Relaxed structures from a DFT study of P at the coincidence interface of Rh(111) with Ta-terminated WC-type TaN(0001)

They can include metastable forms and reference structures, such as a clean host or a free molecule. Learned potentials proposed many of the starting structures, and made any amorphous part.

A periodic cell (N39PRh95Ta52), relaxed in r2SCAN with the first 42 atoms held:
187
Lattice="10.7495 0 0 -5.3747 9.3093 0 -5.3747 3.1031 24.1894" pbc="T T T"
Rh 2.995 0.157 0.047
Rh 0.379 0.377 0.047
Rh -3.879 7.311 0.047
N 0.799 2.875 20.367
N 3.673 3.554 20.371
N -4.192 4.278 20.402
N -1.276 5.026 20.371
N 1.623 5.718 20.35
N -6.252 6.426 20.367
N -3.349 7.147 20.393
N -0.427 7.853 20.367
N 2.473 8.575 20.371
N -5.403 9.31 20.393
N -2.502 10.007 20.393
N 0.404 10.711 20.402
N -7.465 11.475 20.402
Ta 0.372 4.586 21.834
Ta 3.23 5.201 21.834
Ta 1.268 7.368 21.834
Ta -3.751 8.821 21.839
Ta 5.277 3.033 21.867
Ta -2.529 3.896 21.867
Ta -4.65 5.93 21.858
Ta -1.665 6.715 21.858
Ta -6.618 8.068 21.858
Ta -0.798 9.489 21.858
Ta -8.628 10.225 21.867
Ta -5.806 11.045 21.858
Ta -2.97 11.681 21.858
Rh 0.361 3.271 24.041
Rh 3.103 3.512 24.026
Rh -1.027 5.54 24.026
Rh 1.623 5.718 23.971
Rh -6.376 5.848 24.041
Rh 0.135 8.035 24.041
Rh -7.955 8.103 24.026
Rh -5.049 8.054 24.039
Rh -2.438 8.081 24.039
Rh -3.767 10.329 24.039
Rh -3.614 5.725 24.094
Rh -6.501 10.251 24.094
Rh -1.139 10.488 24.094
Rh 5.718 1.836 2.133
Rh 8.386 1.897 2.132
Rh 4.341 4.139 2.137
Rh -1.062 4.213 2.135
Rh 1.672 4.183 2.121
Rh 7.001 4.171 2.137
Rh 0.306 6.505 2.125
Rh 2.995 6.52 2.124
Rh 1.699 8.86 2.129
Rh 3.038 1.815 2.166
Rh 0.329 1.913 2.179
Rh -2.431 6.505 2.174
Rh 5.635 6.487 2.184
Rh -3.718 8.838 2.247
Rh -0.987 8.808 2.178
Rh 4.365 8.889 2.172
Rh -1.001 1.107 4.348
Rh 4.373 1.086 4.343
Rh 7.069 1.093 4.321
Rh -2.351 3.438 4.327
Rh 0.339 3.442 4.33
Rh 3.01 3.42 4.342
Rh 5.696 3.413 4.329
Rh 1.676 5.75 4.323
Rh 4.339 5.735 4.343
Rh -1.006 5.757 4.342
Rh 0.353 8.068 4.334
Rh 3.026 8.068 4.333
Rh 1.676 1.101 4.372
Rh -3.717 5.743 4.353
Rh -5.053 8.066 4.38
Rh -2.347 8.068 4.379
Rh -0.981 2.655 6.517
Rh 1.68 2.657 6.547
Rh 4.359 2.672 6.519
Rh 7.075 2.663 6.49
Rh -2.306 4.99 6.521
Rh 0.368 4.978 6.536
Rh 5.729 4.977 6.526
Rh -3.665 7.301 6.548
Rh -0.963 7.323 6.537
Rh 1.696 7.311 6.536
Rh 4.376 7.283 6.547
Rh -5.024 9.624 6.543
Rh -2.336 9.643 6.539
Rh 3.045 9.627 6.498
Rh 0.348 9.654 6.506
Rh 3.027 4.984 6.557
Rh -2.308 1.855 8.656
Rh 3.026 1.889 8.728
Rh 5.706 1.968 8.655
Rh -3.59 4.235 8.686
Rh -0.932 4.201 8.714
Rh 4.403 4.257 8.734
Rh -4.961 6.535 8.747
Rh -2.281 6.564 8.711
Rh -6.343 8.816 8.712
Rh -3.653 8.855 8.733
Rh 1.713 8.928 8.671
Rh 0.345 1.825 8.756
Rh 1.717 4.194 8.763
Rh 0.393 6.553 8.775
Rh 3.048 6.551 8.755
Rh -0.946 8.926 8.768
P 0.186 7.95 10.672
Rh -2.207 3.348 10.845
Rh 1.598 10.579 10.818
Rh 5.832 3.655 10.903
Rh 0.472 3.322 11.036
Rh -3.465 5.776 10.987
Rh -4.903 8.053 11.019
Rh -2.168 8.142 11.047
Rh -6.52 10.217 10.97
Rh -3.672 10.378 11
Rh -0.982 10.617 10.986
Rh 3.183 3.564 11.085
Rh -0.841 5.706 11.055
Rh 1.737 5.658 11.1
Rh 4.355 5.992 11.066
Rh 2.552 8.143 11.072
Ta -0.463 1.718 13.193
Ta 2.373 2.366 13.216
Ta 5.252 3.007 13.212
Ta -2.595 3.845 13.205
Ta 0.338 4.559 13.249
Ta 3.217 5.184 13.25
Ta -4.679 5.893 13.2
Ta -1.773 6.66 13.245
Ta 1.164 7.341 13.204
Ta 4.092 8.048 13.175
Ta -3.79 8.812 13.213
Ta -0.881 9.464 13.207
Ta 2.067 10.175 13.198
N -2.126 2.129 14.655
N 0.77 2.859 14.701
N 3.65 3.538 14.704
N -4.23 4.258 14.68
N -1.32 4.993 14.705
N 1.588 5.707 14.707
N 4.472 6.415 14.69
N -3.396 7.127 14.678
N -0.484 7.83 14.7
N 2.427 8.539 14.669
N -5.432 9.295 14.655
N -2.529 9.996 14.674
N 0.361 10.686 14.67
Ta 2.427 2.36 16.099
Ta 5.317 3.067 16.097
Ta -2.547 3.792 16.094
Ta 0.351 4.513 16.107
Ta 3.248 5.225 16.105
Ta -4.617 5.939 16.094
Ta -1.721 6.656 16.104
Ta 1.183 7.373 16.093
Ta -6.67 8.095 16.079
Ta -3.78 8.81 16.089
Ta -0.877 9.516 16.094
Ta 2.016 10.236 16.085
Ta -5.844 10.962 16.087
N 0.777 2.842 17.533
N 3.675 3.55 17.535
N -4.189 4.271 17.536
N -1.302 4.992 17.535
N 1.603 5.711 17.531
N -6.252 6.428 17.53
N -3.365 7.14 17.534
N -0.462 7.855 17.532
N 2.438 8.577 17.525
N -5.424 9.294 17.527
N -2.526 10 17.533
N 0.371 10.715 17.533
N -7.491 11.44 17.531
Ta 5.334 3.077 18.979
Ta -2.529 3.807 18.978
Ta 0.369 4.524 18.964
Ta 3.265 5.231 18.963
Ta -4.597 5.948 18.973
Ta -1.701 6.669 18.972
Ta 1.206 7.385 18.961
Ta -6.652 8.104 18.966
Ta -3.762 8.816 18.971
Ta -0.86 9.526 18.973
Ta -8.714 10.25 18.975
Ta -5.827 10.973 18.971
Ta -2.932 11.675 18.971

A periodic cell (N39PRh95Ta52), relaxed in r2SCAN with the first 42 atoms held:
187
Lattice="10.7495 0 0 -5.3747 9.3093 0 -5.3747 3.1031 24.1894" pbc="T T T"
Rh 2.995 0.157 0.047
Rh 0.379 0.377 0.047
Rh -3.879 7.311 0.047
N 0.799 2.875 20.367
N 3.673 3.554 20.371
N -4.192 4.278 20.402
N -1.276 5.026 20.371
N 1.623 5.718 20.35
N -6.252 6.426 20.367
N -3.349 7.147 20.393
N -0.427 7.853 20.367
N 2.473 8.575 20.371
N -5.403 9.31 20.393
N -2.502 10.007 20.393
N 0.404 10.711 20.402
N -7.465 11.475 20.402
Ta 0.372 4.586 21.834
Ta 3.23 5.201 21.834
Ta 1.268 7.368 21.834
Ta -3.751 8.821 21.839
Ta 5.277 3.033 21.867
Ta -2.529 3.896 21.867
Ta -4.65 5.93 21.858
Ta -1.665 6.715 21.858
Ta -6.618 8.068 21.858
Ta -0.798 9.489 21.858
Ta -8.628 10.225 21.867
Ta -5.806 11.045 21.858
Ta -2.97 11.681 21.858
Rh 0.361 3.271 24.041
Rh 3.103 3.512 24.026
Rh -1.027 5.54 24.026
Rh 1.623 5.718 23.971
Rh -6.376 5.848 24.041
Rh 0.135 8.035 24.041
Rh -7.955 8.103 24.026
Rh -5.049 8.054 24.039
Rh -2.438 8.081 24.039
Rh -3.767 10.329 24.039
Rh -3.614 5.725 24.094
Rh -6.501 10.251 24.094
Rh -1.139 10.488 24.094
Rh 5.696 1.81 2.132
Rh 8.359 1.871 2.131
Rh 4.319 4.116 2.128
Rh 6.976 4.147 2.134
Rh -1.09 4.19 2.134
Rh 1.645 4.162 2.118
Rh 0.282 6.481 2.124
Rh 2.975 6.497 2.121
Rh 1.676 8.833 2.135
Rh 3.016 1.788 2.168
Rh 0.299 1.888 2.184
Rh -2.454 6.479 2.17
Rh 5.613 6.465 2.178
Rh -3.74 8.814 2.245
Rh -1.008 8.779 2.179
Rh 4.342 8.865 2.17
Rh 4.338 1.04 4.339
Rh 7.03 1.044 4.322
Rh -1.032 1.075 4.334
Rh -2.386 3.396 4.326
Rh 0.308 3.411 4.335
Rh 2.975 3.384 4.329
Rh 5.659 3.37 4.325
Rh -3.75 5.704 4.349
Rh -1.04 5.718 4.344
Rh 1.64 5.704 4.312
Rh 4.304 5.699 4.339
Rh 0.318 8.024 4.34
Rh 2.987 8.028 4.336
Rh 1.65 1.065 4.379
Rh -5.087 8.031 4.378
Rh -2.378 8.029 4.381
Rh -1.036 2.599 6.503
Rh 1.63 2.622 6.547
Rh 4.308 2.615 6.497
Rh 7.026 2.614 6.477
Rh -2.355 4.94 6.524
Rh 2.975 4.934 6.546
Rh 5.68 4.927 6.519
Rh 4.339 7.231 6.541
Rh -3.712 7.257 6.546
Rh -5.075 9.581 6.532
Rh -2.378 9.595 6.547
Rh 3.001 9.568 6.502
Rh 0.311 4.935 6.553
Rh -1.022 7.267 6.551
Rh 1.657 7.256 6.569
Rh 0.328 9.592 6.56
P 1.491 8.642 8.537
Rh 8.36 1.761 8.62
Rh 5.61 1.934 8.637
Rh 0.279 1.773 8.727
Rh 2.955 1.844 8.718
Rh -1.024 4.091 8.727
Rh -3.665 4.162 8.675
Rh 4.351 4.194 8.726
Rh -5.015 6.472 8.737
Rh -2.346 6.495 8.729
Rh -3.733 8.801 8.723
Rh 4.341 8.752 8.705
Rh 1.647 4.157 8.768
Rh 0.312 6.498 8.802
Rh 3.005 6.484 8.782
Rh -1.016 8.861 8.77
Rh 1.527 10.159 10.576
Rh 5.776 3.383 10.836
Rh -2.356 3.173 10.862
Rh 0.376 3.263 11.033
Rh 3.084 3.464 11.025
Rh -1.009 5.486 11.049
Rh -3.598 5.633 10.973
Rh 4.381 5.733 11.016
Rh -5.06 7.968 11.024
Rh 2.821 7.982 11.046
Rh -2.421 8.051 11.006
Rh -6.536 10.187 10.953
Rh -3.779 10.311 11.008
Rh -1.075 10.457 10.988
Rh 1.623 5.663 11.137
Rh 0.115 7.909 11.131
Ta 2.086 10.258 13.122
Ta -0.466 1.738 13.195
Ta 2.383 2.368 13.209
Ta 5.253 3.055 13.202
Ta -2.542 3.902 13.2
Ta 3.229 5.197 13.247
Ta -4.646 5.944 13.207
Ta -1.662 6.72 13.206
Ta 4.114 8.085 13.203
Ta -3.764 8.822 13.207
Ta -0.822 9.505 13.225
Ta 0.357 4.578 13.251
Ta 1.277 7.368 13.266
N -2.107 2.168 14.65
N 0.784 2.873 14.699
N 3.657 3.559 14.704
N -4.202 4.291 14.666
N -1.286 5.026 14.701
N 1.614 5.718 14.729
N 4.49 6.434 14.697
N -3.354 7.154 14.667
N -0.434 7.855 14.704
N 2.462 8.6 14.681
N -5.413 9.316 14.661
N -2.517 10.011 14.672
N 0.383 10.723 14.66
Ta 2.441 2.374 16.097
Ta 5.334 3.089 16.09
Ta -2.529 3.817 16.088
Ta 0.37 4.531 16.11
Ta 3.267 5.241 16.109
Ta -4.594 5.96 16.093
Ta -1.696 6.678 16.096
Ta 1.208 7.397 16.111
Ta -6.65 8.118 16.091
Ta -3.76 8.825 16.087
Ta -0.858 9.537 16.096
Ta 2.034 10.265 16.071
Ta -5.829 10.981 16.087
N 0.789 2.854 17.534
N 3.688 3.561 17.535
N -4.177 4.285 17.533
N -1.289 5.008 17.535
N 1.618 5.721 17.538
N -6.237 6.439 17.533
N -3.349 7.153 17.531
N -0.45 7.87 17.535
N 2.453 8.599 17.529
N -5.409 9.308 17.529
N -2.514 10.012 17.532
N 0.386 10.731 17.53
N -7.481 11.456 17.528
Ta 5.341 3.084 18.977
Ta -2.523 3.815 18.976
Ta 0.375 4.53 18.965
Ta 3.272 5.237 18.965
Ta -4.59 5.955 18.972
Ta -1.694 6.676 18.971
Ta 1.213 7.393 18.964
Ta -6.645 8.112 18.969
Ta -3.755 8.823 18.971
Ta -0.853 9.533 18.973
Ta -8.707 10.259 18.973
Ta -5.821 10.98 18.97
Ta -2.926 11.681 18.971

A periodic cell (N39PRh95Ta52), relaxed in r2SCAN with the first 42 atoms held:
187
Lattice="10.7495 0 0 -5.3747 9.3093 0 -5.3747 3.1031 24.1894" pbc="T T T"
Rh 2.995 0.157 0.047
Rh 0.379 0.377 0.047
Rh -3.879 7.311 0.047
N 0.799 2.875 20.367
N 3.673 3.554 20.371
N -4.192 4.278 20.402
N -1.276 5.026 20.371
N 1.623 5.718 20.35
N -6.252 6.426 20.367
N -3.349 7.147 20.393
N -0.427 7.853 20.367
N 2.473 8.575 20.371
N -5.403 9.31 20.393
N -2.502 10.007 20.393
N 0.404 10.711 20.402
N -7.465 11.475 20.402
Ta 0.372 4.586 21.834
Ta 3.23 5.201 21.834
Ta 1.268 7.368 21.834
Ta -3.751 8.821 21.839
Ta 5.277 3.033 21.867
Ta -2.529 3.896 21.867
Ta -4.65 5.93 21.858
Ta -1.665 6.715 21.858
Ta -6.618 8.068 21.858
Ta -0.798 9.489 21.858
Ta -8.628 10.225 21.867
Ta -5.806 11.045 21.858
Ta -2.97 11.681 21.858
Rh 0.361 3.271 24.041
Rh 3.103 3.512 24.026
Rh -1.027 5.54 24.026
Rh 1.623 5.718 23.971
Rh -6.376 5.848 24.041
Rh 0.135 8.035 24.041
Rh -7.955 8.103 24.026
Rh -5.049 8.054 24.039
Rh -2.438 8.081 24.039
Rh -3.767 10.329 24.039
Rh -3.614 5.725 24.094
Rh -6.501 10.251 24.094
Rh -1.139 10.488 24.094
Rh 5.7 1.817 2.136
Rh 8.364 1.877 2.134
Rh 4.322 4.123 2.134
Rh -1.088 4.193 2.138
Rh 1.651 4.164 2.118
Rh 6.977 4.154 2.138
Rh 0.286 6.484 2.123
Rh 2.979 6.504 2.121
Rh 1.681 8.841 2.131
Rh 3.018 1.796 2.168
Rh 0.304 1.896 2.176
Rh -2.454 6.488 2.172
Rh 5.615 6.472 2.181
Rh -3.739 8.823 2.245
Rh -1.006 8.788 2.177
Rh 4.346 8.874 2.17
Rh 4.346 1.049 4.343
Rh -1.037 1.085 4.346
Rh 7.033 1.06 4.323
Rh -2.385 3.411 4.321
Rh 0.308 3.416 4.335
Rh 2.974 3.393 4.322
Rh 5.663 3.379 4.33
Rh -1.038 5.725 4.342
Rh 1.648 5.714 4.321
Rh 4.312 5.704 4.343
Rh 0.32 8.019 4.317
Rh 2.992 8.039 4.336
Rh 1.65 1.077 4.377
Rh -3.747 5.713 4.353
Rh -5.085 8.043 4.378
Rh -2.376 8.04 4.379
Rh -1.041 2.624 6.506
Rh 1.635 2.635 6.541
Rh 4.33 2.629 6.537
Rh 7.019 2.609 6.527
Rh 5.692 4.948 6.529
Rh -2.355 4.952 6.516
Rh 4.334 7.239 6.548
Rh -3.709 7.268 6.547
Rh -1.01 7.282 6.54
Rh 1.65 7.252 6.533
Rh -5.072 9.594 6.542
Rh -2.389 9.604 6.54
Rh 0.321 9.594 6.516
Rh 3.007 9.571 6.503
Rh 2.993 4.936 6.554
Rh 0.321 4.95 6.556
P 5.536 1.815 8.415
Rh 8.39 1.794 8.639
Rh 0.278 1.803 8.735
Rh 2.945 1.863 8.733
Rh -1.002 4.149 8.711
Rh -3.658 4.193 8.683
Rh 4.387 4.168 8.747
Rh -5.008 6.492 8.747
Rh -2.338 6.527 8.718
Rh -3.709 8.829 8.729
Rh 1.66 8.78 8.685
Rh 4.358 8.773 8.719
Rh -1.018 8.938 8.746
Rh 1.667 4.168 8.771
Rh 0.304 6.51 8.767
Rh 3.005 6.492 8.769
Rh 1.48 10.46 10.671
Rh -2.335 3.287 10.834
Rh 5.773 3.519 10.892
Rh 0.384 3.327 11.018
Rh -0.971 5.6 11.02
Rh -3.577 5.727 10.977
Rh 4.353 5.86 11.042
Rh -5.034 8.036 11.009
Rh -2.375 8.116 11.022
Rh 0.204 8.072 11.028
Rh 2.816 8.097 11.035
Rh -6.52 10.271 10.953
Rh -3.775 10.366 11.023
Rh -1.073 10.536 11.016
Rh 3.1 3.537 11.058
Rh 1.646 5.737 11.116
Ta 2.091 10.228 13.132
Ta -0.455 1.738 13.2
Ta 2.388 2.374 13.214
Ta 5.258 3.036 13.22
Ta -2.546 3.886 13.196
Ta 0.359 4.587 13.242
Ta 3.224 5.201 13.249
Ta -4.656 5.93 13.203
Ta -1.684 6.708 13.206
Ta 1.259 7.375 13.242
Ta 4.123 8.075 13.206
Ta -3.768 8.819 13.207
Ta -0.842 9.499 13.22
N -2.107 2.157 14.65
N 0.786 2.876 14.699
N 3.661 3.558 14.708
N -4.207 4.281 14.667
N -1.289 5.023 14.696
N 1.613 5.721 14.722
N 4.488 6.431 14.701
N -3.361 7.147 14.666
N -0.44 7.853 14.699
N 2.459 8.583 14.68
N -5.415 9.314 14.665
N -2.521 10.01 14.673
N 0.38 10.709 14.663
Ta 2.44 2.372 16.099
Ta 5.333 3.084 16.095
Ta -2.53 3.812 16.087
Ta 0.368 4.53 16.106
Ta 3.266 5.238 16.109
Ta -4.597 5.955 16.093
Ta -1.7 6.674 16.094
Ta 1.206 7.392 16.104
Ta -6.652 8.113 16.091
Ta -3.763 8.822 16.088
Ta -0.861 9.531 16.096
Ta 2.033 10.258 16.073
Ta -5.83 10.979 16.088
N 0.788 2.853 17.533
N 3.686 3.559 17.536
N -4.177 4.283 17.533
N -1.29 5.005 17.532
N 1.616 5.72 17.535
N -6.238 6.437 17.533
N -3.351 7.15 17.531
N -0.451 7.866 17.533
N 2.451 8.594 17.529
N -5.41 9.306 17.53
N -2.515 10.01 17.532
N 0.384 10.727 17.531
N -7.482 11.453 17.528
Ta 5.34 3.083 18.978
Ta -2.522 3.813 18.976
Ta 0.375 4.529 18.964
Ta 3.272 5.236 18.965
Ta -4.59 5.954 18.972
Ta -1.694 6.674 18.97
Ta 1.212 7.391 18.963
Ta -6.645 8.111 18.969
Ta -3.755 8.821 18.971
Ta -0.854 9.531 18.973
Ta -8.708 10.258 18.973
Ta -5.822 10.979 18.971
Ta -2.927 11.68 18.971

A periodic cell (N39PRh96Ta52), relaxed in r2SCAN with the first 42 atoms held:
188
Lattice="10.7495 0 0 -5.3747 9.3093 0 -5.3747 3.1031 24.1894" pbc="T T T"
Rh 2.995 0.157 0.047
Rh 0.379 0.377 0.047
Rh -3.879 7.311 0.047
N 0.799 2.875 20.367
N 3.673 3.554 20.371
N -4.192 4.278 20.402
N -1.276 5.026 20.371
N 1.623 5.718 20.35
N -6.252 6.426 20.367
N -3.349 7.147 20.393
N -0.427 7.853 20.367
N 2.473 8.575 20.371
N -5.403 9.31 20.393
N -2.502 10.007 20.393
N 0.404 10.711 20.402
N -7.465 11.475 20.402
Ta 0.372 4.586 21.834
Ta 3.23 5.201 21.834
Ta 1.268 7.368 21.834
Ta -3.751 8.821 21.839
Ta 5.277 3.033 21.867
Ta -2.529 3.896 21.867
Ta -4.65 5.93 21.858
Ta -1.665 6.715 21.858
Ta -6.618 8.068 21.858
Ta -0.798 9.489 21.858
Ta -8.628 10.225 21.867
Ta -5.806 11.045 21.858
Ta -2.97 11.681 21.858
Rh 0.361 3.271 24.041
Rh 3.103 3.512 24.026
Rh -1.027 5.54 24.026
Rh 1.623 5.718 23.971
Rh -6.376 5.848 24.041
Rh 0.135 8.035 24.041
Rh -7.955 8.103 24.026
Rh -5.049 8.054 24.039
Rh -2.438 8.081 24.039
Rh -3.767 10.329 24.039
Rh -3.614 5.725 24.094
Rh -6.501 10.251 24.094
Rh -1.139 10.488 24.094
Rh 5.684 1.821 2.118
Rh 8.344 1.883 2.118
Rh 4.305 4.129 2.111
Rh -1.107 4.201 2.11
Rh 1.632 4.172 2.104
Rh 6.96 4.161 2.107
Rh -2.47 6.49 2.147
Rh 0.27 6.492 2.106
Rh 2.96 6.514 2.108
Rh 1.663 8.846 2.119
Rh 3.001 1.801 2.155
Rh 0.282 1.904 2.161
Rh 5.596 6.483 2.156
Rh -3.756 8.827 2.227
Rh -1.019 8.789 2.163
Rh 4.326 8.882 2.156
Rh -1.07 1.089 4.326
Rh 1.615 1.079 4.338
Rh 4.322 1.055 4.316
Rh 7.006 1.065 4.308
Rh -2.422 3.417 4.295
Rh 0.269 3.43 4.297
Rh 2.959 3.404 4.297
Rh 5.644 3.395 4.289
Rh -3.778 5.727 4.315
Rh -1.074 5.742 4.299
Rh 1.618 5.737 4.289
Rh 4.283 5.728 4.303
Rh -5.12 8.049 4.348
Rh -2.405 8.036 4.338
Rh 0.295 8.041 4.32
Rh 2.962 8.052 4.321
Rh 4.311 2.663 6.442
Rh -1.086 2.639 6.473
Rh 6.991 2.632 6.454
Rh 1.598 2.654 6.46
Rh -2.411 4.974 6.472
Rh 0.241 4.969 6.462
Rh 2.982 4.97 6.47
Rh 5.654 4.969 6.478
Rh -3.756 7.277 6.509
Rh -1.058 7.29 6.511
Rh 1.614 7.278 6.533
Rh 4.298 7.272 6.521
Rh -5.104 9.597 6.501
Rh -2.429 9.587 6.461
Rh 0.271 9.612 6.492
Rh 2.952 9.59 6.495
Rh 3.081 1.793 8.529
Rh 0.146 1.788 8.641
Rh 8.292 1.809 8.643
Rh 5.638 1.905 8.638
Rh 7.022 4.209 8.625
Rh 1.61 4.429 8.567
Rh -1.092 4.188 8.664
Rh 4.326 4.242 8.692
Rh -2.395 6.534 8.699
Rh 5.686 6.516 8.726
Rh -3.763 8.816 8.696
Rh -1.09 8.848 8.717
Rh 1.578 8.842 8.701
Rh 4.305 8.799 8.716
Rh 0.227 6.561 8.764
Rh 2.986 6.572 8.77
P 1.717 2.753 9.867
Rh -2.444 3.312 10.769
Rh 5.73 3.497 10.812
Rh 1.465 10.4 10.838
Rh -1.035 5.601 11.021
Rh -3.645 5.706 10.951
Rh -5.082 8.026 11.01
Rh -2.439 8.097 11.027
Rh 2.758 8.071 11.048
Rh -6.626 10.254 11.005
Rh -1.14 10.492 10.961
Rh 4.327 5.898 11.064
Rh 0.132 8.024 11.052
Rh -3.878 10.263 11.131
Rh 0.102 3.291 11.189
Rh 3.227 3.613 11.205
Rh 1.59 5.743 11.153
Ta 5.289 3.023 13.217
Ta -2.526 3.878 13.191
Ta -4.636 5.913 13.219
Ta -1.662 6.705 13.219
Ta 4.137 8.054 13.222
Ta -0.809 9.499 13.218
Ta 2.122 10.219 13.211
Ta 2.42 2.343 13.27
Ta 0.391 4.612 13.292
Ta 3.235 5.221 13.295
Ta 1.27 7.386 13.264
Ta -3.748 8.771 13.273
Ta -5.802 10.98 13.258
N -2.082 2.149 14.684
N 0.806 2.863 14.726
N 3.682 3.548 14.72
N -4.18 4.269 14.676
N -1.269 5.016 14.706
N 4.506 6.423 14.724
N -3.342 7.127 14.696
N -0.427 7.852 14.713
N 2.476 8.575 14.716
N -5.398 9.289 14.705
N -2.499 9.994 14.697
N 0.402 10.704 14.682
N 1.63 5.726 14.757
Ta 2.456 2.365 16.121
Ta 5.349 3.077 16.104
Ta -2.513 3.806 16.096
Ta 0.384 4.523 16.129
Ta 3.282 5.231 16.132
Ta -4.581 5.943 16.108
Ta -1.686 6.667 16.108
Ta 1.217 7.39 16.124
Ta -6.639 8.103 16.113
Ta -3.748 8.811 16.116
Ta -0.846 9.526 16.107
Ta 2.047 10.253 16.102
Ta -5.814 10.971 16.117
N 0.799 2.849 17.549
N 3.699 3.554 17.548
N -4.166 4.276 17.542
N -1.281 5 17.543
N -6.227 6.431 17.547
N -3.341 7.142 17.545
N -0.443 7.863 17.544
N 2.461 8.589 17.545
N -5.401 9.299 17.548
N -2.504 10.005 17.547
N 0.392 10.724 17.543
N -7.471 11.451 17.543
N 1.625 5.716 17.55
Ta 5.346 3.08 18.984
Ta -2.518 3.812 18.982
Ta 0.379 4.527 18.973
Ta 3.277 5.233 18.973
Ta -4.585 5.95 18.98
Ta -1.689 6.672 18.977
Ta 1.217 7.389 18.972
Ta -6.64 8.108 18.979
Ta -3.75 8.818 18.982
Ta -0.848 9.529 18.98
Ta -8.703 10.256 18.984
Ta -5.817 10.977 18.982
Ta -2.921 11.677 18.981
